Relaxed point defects in Ga4SeS3 (P63/mmc)

Each is one defect in a periodic cell, named by the atoms that it adds and removes. Nearby atoms may have rearranged, and its site needn't be the most stable one. Unless it was free, the lattice is the bulk crystal's, which may come from another functional.

Ga in place of one Se atom (Ga49S36Se11, charge +3), relaxed in r2SCAN+rVV10:
96
Lattice="10.8659 6.2734 0 0 12.5468 0 0 0 15.7502" pbc="T T T"
Ga 10.815 10.454 0.183
Se 3.637 10.438 1.448
Se 7.266 16.73 1.447
S 1.796 1.082 1.632
S 3.583 4.188 1.629
S 1.807 7.248 1.624
S 5.463 7.313 1.604
S 9.113 7.36 1.619
S 0.023 10.431 1.604
S 7.312 10.457 1.614
S 9.093 13.538 1.618
S 5.431 13.598 1.596
Ga 5.452 5.25 2.682
Ga 3.667 8.332 2.679
Ga 0.022 8.353 2.69
Ga 7.263 8.357 2.681
Ga 1.802 11.48 2.678
Ga 5.456 11.531 2.666
Ga 3.639 14.636 2.696
Ga 7.234 14.609 2.668
Ga 9.111 17.758 2.674
Ga 0.019 1.922 2.808
Ga 2.017 5.325 2.844
Ga 8.929 11.576 2.792
Ga 5.45 5.238 5.124
Ga 3.659 8.336 5.122
Ga 0.028 8.37 5.128
Ga 7.252 8.351 5.118
Ga 1.814 11.491 5.118
Ga 5.471 11.516 5.109
Ga 3.663 14.625 5.133
Ga 7.255 14.609 5.11
Ga 9.108 17.769 5.114
Ga 0.022 2.092 5.265
Ga 1.841 5.227 5.293
Ga 9.09 11.489 5.251
S 3.669 4.168 6.197
S 1.84 7.338 6.199
S 5.457 7.309 6.183
S 9.063 7.306 6.174
S 7.26 10.445 6.169
S 0.026 10.451 6.182
S 1.846 13.576 6.176
S 5.465 13.58 6.182
S 9.077 13.595 6.17
Se 3.652 10.452 6.325
Se 7.277 16.719 6.325
Se 0.023 4.176 6.464
Se 3.592 2.095 9.438
Se 7.204 8.368 9.432
Se 10.831 14.65 9.438
S 1.811 5.254 9.519
S 10.832 8.33 9.522
S 8.985 11.525 9.521
S 5.396 5.229 9.591
S 9.016 5.236 9.588
S 3.582 8.372 9.593
S 1.78 11.509 9.589
S 5.397 11.506 9.593
S 7.214 14.647 9.592
Ga 10.832 10.462 10.429
Ga 1.752 1.04 10.627
Ga 3.581 4.215 10.628
Ga 1.796 7.306 10.626
Ga 5.369 7.307 10.64
Ga 9.044 7.316 10.622
Ga 7.212 10.487 10.624
Ga 5.43 13.584 10.643
Ga 9 13.58 10.625
Ga 10.83 16.772 10.64
Ga 7.209 4.191 10.651
Ga 3.586 10.462 10.651
Ga 10.833 10.462 12.83
Ga 3.622 4.176 13.079
Ga 7.21 4.189 13.094
Ga 5.348 7.295 13.075
Ga 8.996 7.306 13.072
Ga 1.778 7.354 13.076
Ga 3.587 10.461 13.094
Ga 7.181 10.454 13.074
Ga 1.803 13.579 13.078
Ga 5.445 13.573 13.077
Ga 9.013 13.629 13.075
Ga 10.834 16.795 13.074
S 1.695 5.183 14.09
S 9.025 5.253 14.15
S 10.831 8.463 14.086
S 9.103 11.46 14.092
S 5.385 5.23 14.156
S 3.572 8.356 14.151
S 1.775 11.525 14.154
S 5.416 11.503 14.15
S 7.223 14.632 14.153
Se 3.607 2.086 14.304
Se 7.189 8.361 14.294
Se 10.828 14.669 14.297

Ga in place of one Se atom (Ga49S36Se11, charge -3), loosely relaxed in r2SCAN+rVV10:
96
Lattice="10.8659 6.2734 0 0 12.5468 0 0 0 15.7502" pbc="T T T"
Ga 10.861 10.446 0.877
Se 7.235 4.179 1.565
Se 3.613 10.46 1.562
S 3.659 4.162 1.684
S 5.388 7.301 1.711
S 8.993 7.277 1.687
S 1.809 7.386 1.683
S 7.179 10.434 1.681
S 1.843 13.562 1.683
S 5.454 13.573 1.707
S 9.038 13.65 1.679
S 10.856 16.767 1.709
Ga 1.552 5.091 2.525
Ga 10.853 8.646 2.53
Ga 9.297 11.36 2.518
Ga 3.616 2.089 2.715
Ga 5.375 5.217 2.749
Ga 7.229 8.364 2.714
Ga 10.854 14.645 2.715
Ga 9.058 5.266 2.755
Ga 3.582 8.335 2.752
Ga 1.786 11.548 2.75
Ga 5.467 11.491 2.753
Ga 7.265 14.602 2.751
Ga 1.836 5.249 5.002
Ga 10.854 8.323 5.006
Ga 9.021 11.517 5.001
Ga 3.612 2.095 5.161
Ga 5.378 5.224 5.179
Ga 9.061 5.266 5.182
Ga 3.589 8.328 5.18
Ga 7.231 8.363 5.161
Ga 1.779 11.543 5.18
Ga 5.47 11.499 5.181
Ga 7.26 14.598 5.18
Ga 10.859 14.64 5.162
S 1.808 1.061 6.237
S 3.603 4.173 6.237
S 1.788 7.319 6.235
S 5.41 7.31 6.235
S 9.035 7.331 6.236
S 7.25 10.445 6.231
S 5.433 13.587 6.232
S 9.063 13.587 6.231
S 10.853 16.744 6.234
Se 10.859 10.455 6.283
Se 7.231 4.178 6.391
Se 3.613 10.457 6.387
Se 3.617 2.093 9.362
Se 7.239 8.365 9.36
Se 10.861 14.641 9.36
S 5.425 5.232 9.544
S 3.621 8.358 9.543
S 1.806 11.502 9.543
S 5.43 11.507 9.54
S 7.238 14.635 9.537
S 9.057 17.774 9.543
S 1.802 5.221 9.559
S 10.865 8.375 9.56
S 9.064 11.494 9.561
Ga 1.795 1.037 10.6
Ga 0.001 4.182 10.648
Ga 3.62 4.196 10.601
Ga 7.24 4.182 10.589
Ga 1.819 7.311 10.596
Ga 5.418 7.312 10.597
Ga 9.065 7.312 10.595
Ga -0.001 10.471 10.596
Ga 3.62 10.454 10.59
Ga 7.24 10.472 10.593
Ga 5.44 13.589 10.592
Ga 9.038 13.586 10.592
Ga 3.625 4.217 13.035
Ga 7.243 4.181 13.03
Ga 1.845 7.304 13.029
Ga 5.428 7.317 13.032
Ga 9.084 7.293 13.028
Ga -0.001 10.46 13.031
Ga 3.623 10.454 13.03
Ga 7.236 10.485 13.027
Ga 1.779 13.569 13.033
Ga 5.437 13.589 13.03
Ga 9.023 13.58 13.026
Ga 0 4.183 13.107
S 1.829 5.241 14.115
S 5.441 5.236 14.083
S 10.861 8.343 14.114
S 3.632 8.368 14.082
S 1.808 11.487 14.083
S 5.424 11.507 14.081
S 9.029 11.513 14.102
S 7.234 14.64 14.079
S 9.056 17.762 14.082
Se 3.614 2.092 14.248
Se 7.251 8.368 14.248
Se 10.863 14.628 14.246

Ga in place of one Se atom (Ga49S36Se11, charge +2, atomic moments summing to 0.6 μB), loosely relaxed in r2SCAN+rVV10:
96
Lattice="10.8659 6.2734 0 0 12.5468 0 0 0 15.7502" pbc="T T T"
Ga 9.714 9.807 0.306
Se 3.58 10.444 1.493
Se 7.233 16.711 1.488
S 5.42 7.308 1.634
S 5.402 13.584 1.634
S 10.841 16.71 1.63
S 1.713 1.139 1.697
S 3.51 4.189 1.684
S 1.754 7.207 1.683
S 9.097 7.387 1.739
S 7.305 10.456 1.734
S 9.088 13.462 1.677
Ga 3.598 2.089 2.719
Ga 5.384 5.232 2.702
Ga 3.597 8.307 2.701
Ga 1.735 11.532 2.7
Ga 5.412 11.526 2.715
Ga 7.241 14.557 2.692
Ga 10.848 14.618 2.71
Ga 9.072 17.753 2.718
Ga 1.787 5.207 2.845
Ga 7.2 8.339 2.752
Ga 10.859 8.503 2.846
Ga 9.152 11.434 2.839
Ga 5.403 5.235 5.141
Ga 3.615 8.322 5.139
Ga 1.765 11.503 5.138
Ga 7.23 14.593 5.131
Ga 10.851 14.643 5.149
Ga 7.209 8.343 5.181
Ga 5.433 11.508 5.152
Ga 3.624 14.619 5.158
Ga 9.065 17.769 5.155
Ga 1.784 5.21 5.301
Ga 10.853 8.371 5.3
Ga 9.057 11.486 5.298
S 3.625 4.165 6.216
S 1.795 7.328 6.215
S 5.406 7.299 6.225
S 9.03 7.298 6.225
S 7.216 10.443 6.223
S 1.811 13.574 6.22
S 5.433 13.579 6.209
S 9.043 13.599 6.22
S 10.852 16.723 6.213
Se 3.601 10.439 6.344
Se 7.229 16.708 6.347
Se 10.853 10.448 6.541
Se 3.657 2.117 9.388
Se 0.03 8.392 9.387
Se 7.257 8.383 9.364
S 0.025 2.091 9.522
S 5.457 5.248 9.544
S 1.864 5.271 9.504
S 3.655 8.384 9.547
S 1.836 11.524 9.538
S 5.447 11.527 9.528
S 9.069 11.538 9.524
S 7.266 14.67 9.54
S 9.084 17.785 9.52
Ga 0.046 4.211 10.495
Ga 1.823 1.053 10.58
Ga 3.647 4.233 10.598
Ga 7.273 4.213 10.599
Ga 1.862 7.334 10.598
Ga 5.441 7.324 10.598
Ga 9.088 7.315 10.558
Ga 0.026 10.51 10.599
Ga 3.645 10.477 10.598
Ga 7.256 10.502 10.559
Ga 5.488 13.599 10.599
Ga 9.057 13.614 10.579
Ga 0.084 4.238 12.913
Ga 3.648 4.225 13.039
Ga 7.269 4.211 13.044
Ga 1.852 7.329 13.04
Ga 5.409 7.315 13.043
Ga 9.073 7.3 12.992
Ga 0.029 10.518 13.038
Ga 3.653 10.473 13.043
Ga 7.229 10.491 12.991
Ga 1.88 13.566 13.026
Ga 5.494 13.601 13.038
Ga 9.063 13.673 13.024
S 0.02 2.143 14.008
S 9.101 11.504 14.009
S 1.82 5.238 14.101
S 5.451 5.25 14.108
S 9.083 5.263 14.107
S 3.638 8.382 14.108
S 1.842 11.521 14.114
S 5.471 11.523 14.104
S 7.273 14.664 14.111
Se 7.284 8.395 14.238
Se 3.658 2.112 14.26
Se 0.029 8.4 14.26

Ga in place of one Se atom (Ga49S36Se11, charge -2, atomic moments summing to 0.5 μB), relaxed in r2SCAN+rVV10:
96
Lattice="10.8659 6.2734 0 0 12.5468 0 0 0 15.7502" pbc="T T T"
Ga 0.001 4.176 1.29
Se 3.618 10.457 1.534
Se 7.238 16.723 1.531
S 3.714 4.169 1.635
S 8.972 7.234 1.636
S 1.84 7.422 1.637
S 7.134 10.435 1.633
S 1.864 13.514 1.635
S 9.014 13.69 1.632
S 5.4 7.304 1.692
S 5.444 13.582 1.694
S 10.856 16.756 1.692
Ga 1.756 5.208 2.498
Ga 10.848 8.413 2.495
Ga 9.098 11.472 2.491
Ga 3.605 2.096 2.691
Ga 5.414 5.227 2.737
Ga 9.053 5.234 2.742
Ga 3.612 8.353 2.741
Ga 7.235 8.366 2.694
Ga 1.795 11.512 2.737
Ga 5.44 11.504 2.741
Ga 7.242 14.623 2.741
Ga 10.857 14.636 2.693
Ga 1.859 5.266 4.968
Ga 10.853 8.296 4.966
Ga 8.985 11.536 4.966
Ga 3.606 2.095 5.135
Ga 7.24 8.369 5.139
Ga 10.856 14.632 5.138
Ga 5.392 5.231 5.166
Ga 9.062 5.252 5.169
Ga 3.6 8.339 5.169
Ga 1.784 11.527 5.166
Ga 5.456 11.503 5.169
Ga 7.251 14.606 5.169
S 1.795 1.061 6.196
S 3.596 4.18 6.196
S 1.792 7.311 6.2
S 5.424 7.32 6.214
S 9.048 7.332 6.2
S 7.25 10.453 6.201
Se 10.857 10.455 6.172
S 5.422 13.593 6.212
S 9.058 13.58 6.202
S 10.857 16.729 6.214
Se 7.233 4.18 6.385
Se 3.613 10.458 6.388
Se 3.613 2.096 9.4
Se -0.001 8.361 9.396
Se 7.237 8.365 9.393
S 1.796 5.225 9.564
S 5.428 5.23 9.564
S 9.057 5.237 9.559
S 3.619 8.364 9.557
S 10.863 8.37 9.561
S 1.801 11.502 9.562
S 5.438 11.496 9.557
S 9.057 11.501 9.564
S 7.239 14.633 9.561
Ga 1.784 1.036 10.62
Ga 3.612 4.21 10.619
Ga 7.246 4.183 10.607
Ga 1.829 7.305 10.618
Ga 5.41 7.311 10.615
Ga 9.071 7.317 10.618
Ga 3.62 10.458 10.608
Ga 7.248 10.475 10.619
Ga 10.859 10.453 10.634
Ga 5.443 13.578 10.61
Ga 9.034 13.58 10.618
Ga 10.86 16.747 10.615
Ga 7.24 4.179 13.047
Ga 5.417 7.31 13.047
Ga 3.622 10.455 13.047
Ga 5.441 13.591 13.045
Ga 10.864 16.743 13.047
Ga 1.786 1.034 13.057
Ga 0.001 4.184 13.084
Ga 3.62 4.206 13.056
Ga 1.831 7.3 13.054
Ga 9.081 7.303 13.054
Ga 7.24 10.482 13.054
Ga 9.03 13.578 13.054
S 1.818 5.229 14.131
S 5.433 5.231 14.1
S 3.622 8.363 14.097
S 10.864 8.36 14.129
S 1.807 11.496 14.099
S 5.426 11.512 14.097
S 9.046 11.503 14.123
S 7.236 14.637 14.1
S 9.053 17.766 14.099
Se 3.618 2.091 14.273
Se 7.244 8.364 14.262
Se 10.862 14.636 14.265

Ga in place of one S atom (Ga49S35Se12, charge +1), loosely relaxed in r2SCAN+rVV10:
96
Lattice="10.8659 6.2734 0 0 12.5468 0 0 0 15.7502" pbc="T T T"
Ga 3.596 3.87 1.108
Se 0.253 4.204 1.542
Se 3.621 10.488 1.47
Se 6.976 4.223 1.564
S 9.052 7.321 1.625
S 5.432 7.437 1.643
S 1.792 7.456 1.637
S 7.363 10.414 1.633
S 1.747 13.443 1.611
S 5.512 13.434 1.612
S 9.049 13.604 1.623
S 10.743 16.717 1.63
Ga 3.64 14.408 2.557
Ga 0.033 2.044 2.683
Ga 8.984 5.265 2.701
Ga 2.151 5.459 2.711
Ga 3.614 8.437 2.712
Ga 7.29 8.373 2.726
Ga 1.721 11.418 2.701
Ga 5.53 11.406 2.698
Ga 9.138 11.534 2.686
Ga 7.211 14.593 2.689
Ga 10.81 14.663 2.721
Ga 5.123 5.46 2.76
Ga 9.052 5.242 5.141
Ga 10.861 8.323 5.111
Ga 1.772 11.472 5.132
Ga 5.47 11.467 5.129
Ga 9.059 11.514 5.126
Ga 3.624 14.625 5.051
Ga 7.247 14.593 5.116
Ga 1.873 5.26 5.151
Ga 5.359 5.259 5.196
Ga 3.617 8.367 5.155
Ga 7.255 8.361 5.163
Ga 10.849 14.638 5.16
S 1.827 13.581 6.125
S 5.417 13.575 6.126
S 3.611 4.12 6.195
S 1.815 7.331 6.211
S 5.421 7.34 6.224
S 9.068 7.314 6.207
S 7.276 10.457 6.2
S 9.041 13.582 6.206
S 10.836 16.732 6.208
Se 0.031 4.176 6.309
Se 7.212 4.172 6.321
Se 3.621 10.472 6.369
Se 0.002 8.372 9.427
Se 7.242 8.371 9.42
Se 3.623 14.632 9.4
S 1.8 5.24 9.546
S 5.444 5.242 9.549
S 9.049 5.232 9.574
S 3.619 8.366 9.584
S 10.865 8.374 9.579
S 1.807 11.509 9.574
S 5.439 11.509 9.572
S 9.059 11.504 9.578
S 7.247 14.644 9.577
Ga 1.792 1.041 10.621
Ga 0.008 4.192 10.633
Ga 3.622 4.22 10.559
Ga 7.238 4.19 10.63
Ga 1.831 7.303 10.632
Ga 5.412 7.308 10.629
Ga 9.072 7.311 10.629
Ga 3.623 10.465 10.625
Ga 7.247 10.486 10.632
Ga 5.454 13.587 10.622
Ga 9.037 13.582 10.633
Ga 10.861 16.764 10.632
Ga 3.623 4.231 12.982
Ga 1.763 1.028 13.063
Ga 0.001 4.18 13.083
Ga 1.841 7.317 13.076
Ga 5.405 7.32 13.07
Ga 9.065 7.301 13.065
Ga 3.622 10.473 13.063
Ga 7.25 10.485 13.067
Ga 5.485 13.576 13.066
Ga 9.043 13.579 13.068
Ga 7.245 16.726 13.08
Ga 10.86 16.761 13.066
S 1.853 5.215 14.136
S 5.394 5.217 14.127
S 9.048 5.229 14.136
S 3.623 8.379 14.124
S 10.859 8.361 14.129
S 1.807 11.51 14.125
S 5.437 11.51 14.127
S 9.062 11.504 14.135
S 7.251 14.638 14.134
Se 3.622 2.139 14.245
Se 0.005 8.369 14.275
Se 7.239 8.366 14.275

Ga in place of one S atom (Ga49S35Se12, charge +3), loosely relaxed in r2SCAN+rVV10:
96
Lattice="10.8659 6.2734 0 0 12.5468 0 0 0 15.7502" pbc="T T T"
Ga 3.531 4.365 0.225
Se 0.048 4.18 1.47
Se 7.18 4.193 1.484
Se 3.623 10.443 1.453
S 1.82 7.314 1.633
S 5.422 7.303 1.633
S 9.071 7.325 1.604
S 7.259 10.451 1.598
S 1.837 13.602 1.627
S 5.408 13.597 1.636
S 9.03 13.606 1.597
S 10.851 16.745 1.598
Ga 0.004 2.057 2.692
Ga 9.089 5.266 2.688
Ga 3.624 8.357 2.701
Ga 7.284 8.38 2.683
Ga 1.79 11.469 2.685
Ga 5.46 11.461 2.687
Ga 9.024 11.545 2.674
Ga 7.236 14.611 2.699
Ga 10.821 14.658 2.672
Ga 1.745 5.314 2.759
Ga 5.562 5.356 2.826
Ga 3.621 14.383 2.835
Ga 10.858 8.327 5.123
Ga 3.627 8.36 5.131
Ga 7.262 8.368 5.129
Ga 1.796 11.49 5.127
Ga 5.46 11.486 5.128
Ga 9.029 11.524 5.113
Ga 7.26 14.604 5.131
Ga 10.85 14.64 5.116
Ga 9.091 17.792 5.127
Ga 1.869 5.222 5.228
Ga 3.628 2.101 5.282
Ga 5.405 5.231 5.276
S 1.814 7.323 6.162
S 5.435 7.338 6.192
S 9.061 7.316 6.188
S 0.003 10.449 6.179
S 7.26 10.455 6.181
S 1.797 13.576 6.188
S 5.456 13.572 6.188
S 9.06 13.587 6.188
S 3.627 4.18 6.287
Se 10.861 10.448 6.32
Se 3.626 10.458 6.355
Se 7.274 16.713 6.354
Se 7.237 8.375 9.432
Se 3.619 14.592 9.372
Se 10.861 14.65 9.431
S 1.774 5.252 9.525
S 5.462 5.253 9.52
S 9.047 5.226 9.594
S 3.617 8.375 9.589
S 10.853 8.368 9.586
S 1.801 11.504 9.588
S 5.435 11.507 9.584
S 9.047 11.503 9.592
S 7.247 14.642 9.592
Ga 3.621 4.211 10.428
Ga 1.782 1.038 10.618
Ga 7.231 4.189 10.629
Ga 1.828 7.311 10.618
Ga 5.406 7.308 10.622
Ga 9.061 7.307 10.639
Ga 3.62 10.472 10.64
Ga 10.864 10.461 10.62
Ga 5.454 13.584 10.623
Ga 9.041 13.581 10.643
Ga 7.237 10.485 10.65
Ga 10.86 16.759 10.651
Ga 3.626 4.192 12.83
Ga 1.722 1.026 13.064
Ga 9.042 7.289 13.075
Ga 1.846 7.363 13.066
Ga 5.382 7.357 13.068
Ga 10.819 10.416 13.076
Ga 3.618 10.5 13.081
Ga 7.234 10.481 13.088
Ga 5.513 13.568 13.072
Ga 9.054 13.568 13.078
Ga 7.268 16.694 13.089
Ga 10.858 16.758 13.088
S 1.89 5.192 14.08
S 5.335 5.199 14.093
S 3.612 8.394 14.145
Se 3.612 2.167 14.225
S 9.037 5.223 14.158
S 10.837 8.354 14.152
S 1.801 11.528 14.15
S 5.432 11.524 14.159
S 9.059 11.495 14.151
S 7.259 14.626 14.16
Se 0.012 8.357 14.298
Se 7.221 8.354 14.296

Ga in place of one S atom (Ga49S35Se12, charge -3), loosely relaxed in r2SCAN+rVV10:
96
Lattice="10.8659 6.2734 0 0 12.5468 0 0 0 15.7502" pbc="T T T"
Ga 3.638 4.164 0.918
Se 10.783 10.449 1.532
Se 7.317 16.728 1.541
Se 3.614 10.49 1.571
S 9.027 7.312 1.722
S 1.782 7.385 1.679
S 5.463 7.395 1.682
S 0.001 10.455 1.709
S 7.238 10.462 1.709
S 1.75 13.535 1.689
S 5.474 13.542 1.693
S 9.069 13.586 1.714
Ga 2.065 5.113 2.513
Ga 5.184 5.128 2.532
Ga 3.612 2.349 2.558
Ga 0 2.074 2.719
Ga 3.619 8.331 2.711
Ga 7.233 14.62 2.72
Ga 0.015 8.369 2.753
Ga 7.224 8.377 2.758
Ga 1.766 11.53 2.763
Ga 5.465 11.532 2.759
Ga 9.029 11.503 2.757
Ga 9.075 17.775 2.759
Ga 1.834 5.236 4.995
Ga 5.414 5.247 5.008
Ga 3.617 14.614 5.036
Ga 3.62 8.33 5.154
Ga 10.864 8.338 5.162
Ga 0.012 8.355 5.186
Ga 7.225 8.365 5.19
Ga 1.77 11.533 5.191
Ga 5.463 11.534 5.187
Ga 9.043 11.507 5.187
Ga 7.238 14.613 5.163
Ga 9.064 17.777 5.188
S 3.62 4.186 6.144
S 1.821 7.307 6.22
S 5.42 7.318 6.231
S 9.047 7.318 6.24
S 5.446 13.596 6.248
S 9.052 13.592 6.242
S 1.787 1.048 6.251
S 7.247 10.461 6.26
S 10.859 16.723 6.259
Se 0.017 4.181 6.371
Se 7.224 4.181 6.376
Se 3.618 10.458 6.375
Se 3.622 2.096 9.384
Se 7.247 8.363 9.379
Se 10.859 14.634 9.375
S 9.06 5.233 9.538
S 3.616 8.364 9.531
S 10.859 8.371 9.514
S 1.814 11.497 9.538
S 5.428 11.497 9.536
S 9.046 11.512 9.536
S 7.24 14.644 9.524
S 1.825 5.226 9.555
S 5.422 5.227 9.556
Ga 1.78 1.037 10.593
Ga 3.624 4.193 10.631
Ga 1.828 7.312 10.594
Ga 5.409 7.315 10.594
Ga 9.084 7.312 10.591
Ga 0.003 10.476 10.59
Ga 3.622 10.454 10.595
Ga 7.24 10.481 10.59
Ga 10.861 10.456 10.583
Ga 5.457 13.579 10.601
Ga 9.021 13.591 10.592
Ga 7.246 16.728 10.591
Ga 7.248 4.191 13.031
Ga 1.818 7.318 13.028
Ga 5.43 7.313 13.026
Ga 9.094 7.315 13.027
Ga 3.624 10.45 13.037
Ga 0.004 10.479 13.025
Ga 7.24 10.483 13.026
Ga 10.859 10.458 13.023
Ga 1.843 13.579 13.027
Ga 5.405 13.579 13.036
Ga 9.019 13.59 13.027
Ga 3.624 4.208 13.079
S 0.016 2.089 14.072
S 1.79 5.245 14.085
S 5.448 5.247 14.099
S 9.067 5.235 14.079
S 3.622 8.359 14.083
S 1.811 11.495 14.08
S 5.432 11.493 14.09
S 9.045 11.508 14.074
S 7.231 14.636 14.074
Se 7.258 8.371 14.242
Se 10.853 14.645 14.246
Se 3.619 2.121 14.333

Ga in place of one S atom (Ga49S35Se12, charge +2, atomic moments summing to 0.6 μB), loosely relaxed in r2SCAN+rVV10:
96
Lattice="10.8659 6.2734 0 0 12.5468 0 0 0 15.7502" pbc="T T T"
Ga 3.61 4.5 0.206
Se 0.149 4.19 1.546
Se 3.625 10.446 1.469
Se 7.093 4.199 1.556
S 9.065 7.318 1.624
S 7.267 10.437 1.635
S 9.042 13.595 1.622
S 10.847 16.733 1.636
S 1.864 1.091 1.681
S 5.386 7.241 1.7
S 1.853 7.251 1.697
S 5.383 13.63 1.689
Ga 0.003 2.057 2.715
Ga 9.045 5.25 2.698
Ga 7.255 8.339 2.703
Ga 3.62 8.359 2.724
Ga 1.797 11.495 2.698
Ga 5.458 11.485 2.698
Ga 9.075 11.522 2.689
Ga 7.241 14.606 2.718
Ga 10.855 14.62 2.696
Ga 2.012 5.198 2.837
Ga 5.258 5.211 2.86
Ga 3.622 14.556 2.887
Ga 9.075 5.24 5.136
Ga 10.849 8.325 5.147
Ga 7.25 8.358 5.147
Ga 1.798 11.5 5.139
Ga 5.456 11.496 5.137
Ga 9.041 11.515 5.128
Ga 10.863 14.632 5.14
Ga 3.626 8.36 5.158
Ga 7.266 14.602 5.152
Ga 3.625 2.122 5.343
Ga 1.866 5.224 5.297
Ga 5.386 5.227 5.313
S 1.817 7.339 6.22
S 5.432 7.344 6.233
S 9.05 7.306 6.209
S 0 10.454 6.184
S 7.255 10.456 6.184
S 1.785 13.573 6.221
S 5.464 13.571 6.219
S 9.067 13.578 6.206
S 3.623 4.182 6.392
Se 10.847 10.436 6.368
Se 3.626 10.468 6.371
Se 7.272 16.71 6.38
Se 3.615 14.589 9.35
Se 7.246 8.38 9.397
Se 10.85 14.655 9.398
S 1.773 5.251 9.503
S 5.46 5.251 9.506
S 3.614 8.382 9.537
S 9.056 5.237 9.557
S 10.855 8.362 9.55
S 1.797 11.502 9.563
S 5.433 11.503 9.561
S 9.042 11.509 9.562
S 7.242 14.635 9.55
Ga 3.616 4.204 10.418
Ga 1.778 1.036 10.597
Ga 1.825 7.323 10.577
Ga 5.404 7.324 10.576
Ga 9.063 7.311 10.616
Ga 3.616 10.467 10.612
Ga 7.239 10.485 10.625
Ga 10.855 10.456 10.586
Ga 5.454 13.582 10.598
Ga 9.033 13.585 10.618
Ga 7.246 16.728 10.587
Ga 10.856 16.76 10.626
Ga 3.616 4.187 12.817
Ga 1.735 1.031 13.04
Ga 1.838 7.368 13.016
Ga 5.392 7.37 13.014
Ga 10.812 10.424 13.035
Ga 5.498 13.575 13.042
Ga 7.286 16.695 13.036
Ga 9.045 7.296 13.055
Ga 3.618 10.491 13.054
Ga 7.235 10.485 13.064
Ga 9.051 13.572 13.056
Ga 10.859 16.76 13.064
S 1.857 5.216 14.002
S 5.374 5.217 13.998
S 9.039 5.224 14.131
S 3.615 8.385 14.107
S 10.84 8.362 14.122
S 1.803 11.525 14.121
S 5.43 11.524 14.127
S 9.057 11.497 14.127
S 7.256 14.634 14.125
Se 3.616 2.154 14.198
Se 0.014 8.361 14.274
Se 7.217 8.359 14.272

Ga in place of one S atom (Ga49S35Se12, charge -2, atomic moments summing to 0.5 μB), relaxed in r2SCAN+rVV10:
96
Lattice="10.8659 6.2734 0 0 12.5468 0 0 0 15.7502" pbc="T T T"
Ga 3.629 4.149 1.297
Se 10.736 10.435 1.484
Se 7.366 16.717 1.49
S 1.762 7.423 1.631
S 5.485 7.435 1.63
Se 3.618 10.477 1.555
S 1.726 13.483 1.644
S 5.499 13.49 1.645
S 9.036 7.306 1.705
S 0.001 10.448 1.69
S 7.243 10.457 1.689
S 9.064 13.58 1.699
Ga 3.61 2.112 2.519
Ga 1.878 5.219 2.483
Ga 5.363 5.236 2.487
Ga 0.005 2.07 2.701
Ga 3.62 8.322 2.692
Ga 7.247 8.385 2.747
Ga 7.227 14.617 2.697
Ga 10.86 14.65 2.743
Ga 1.765 11.491 2.757
Ga 5.471 11.495 2.752
Ga 9.013 11.506 2.752
Ga 9.096 17.777 2.751
Ga 1.795 5.25 4.958
Ga 5.44 5.258 4.96
Ga 3.613 14.584 4.99
Ga 0.003 2.066 5.141
Ga 3.618 8.32 5.131
Ga 7.231 14.614 5.137
Ga 0.006 8.359 5.175
Ga 7.231 8.364 5.177
Ga 1.773 11.516 5.182
Ga 5.462 11.516 5.177
Ga 9.035 11.504 5.18
Ga 9.069 17.776 5.177
S 3.62 4.18 6.019
S 1.802 1.047 6.213
S 1.818 7.296 6.192
S 5.42 7.302 6.197
S 9.056 7.319 6.221
S 5.428 13.596 6.205
S 9.042 13.595 6.221
Se 0.021 4.181 6.349
Se 7.214 4.184 6.344
S 7.245 10.453 6.255
S 10.858 16.722 6.254
Se 3.619 10.439 6.364
Se 3.621 2.108 9.39
Se 0.001 8.369 9.394
Se 7.241 8.37 9.395
S 0.002 2.097 9.551
S 1.818 5.232 9.567
S 5.425 5.235 9.566
S 9.054 5.237 9.554
S 3.62 8.367 9.558
S 1.812 11.51 9.558
S 5.431 11.512 9.558
S 9.053 11.511 9.552
S 7.238 14.645 9.556
Ga 1.797 1.045 10.616
Ga 3.623 4.206 10.632
Ga 7.242 4.189 10.612
Ga 1.83 7.313 10.618
Ga 5.412 7.315 10.619
Ga 9.078 7.317 10.607
Ga 0 10.486 10.607
Ga 3.622 10.461 10.61
Ga 7.243 10.487 10.607
Ga 10.865 10.461 10.609
Ga 5.444 13.592 10.62
Ga 9.03 13.591 10.607
Ga 9.083 7.318 13.04
Ga 0.005 10.49 13.041
Ga 3.624 10.457 13.05
Ga 7.241 10.493 13.041
Ga 9.029 13.594 13.04
Ga 3.622 4.214 13.073
Ga 7.248 4.191 13.054
Ga 1.824 7.32 13.053
Ga 5.42 7.319 13.052
Ga 10.864 10.466 13.05
Ga 1.811 13.591 13.053
Ga 5.436 13.59 13.058
S 0.002 2.098 14.097
S 1.804 5.245 14.114
S 5.438 5.243 14.115
S 9.064 5.242 14.096
S 3.621 8.368 14.105
S 1.814 11.506 14.098
S 5.43 11.505 14.104
S 9.048 11.517 14.092
S 7.243 14.643 14.101
Se 3.622 2.114 14.312
Se 7.255 8.38 14.255
Se 10.855 14.653 14.258
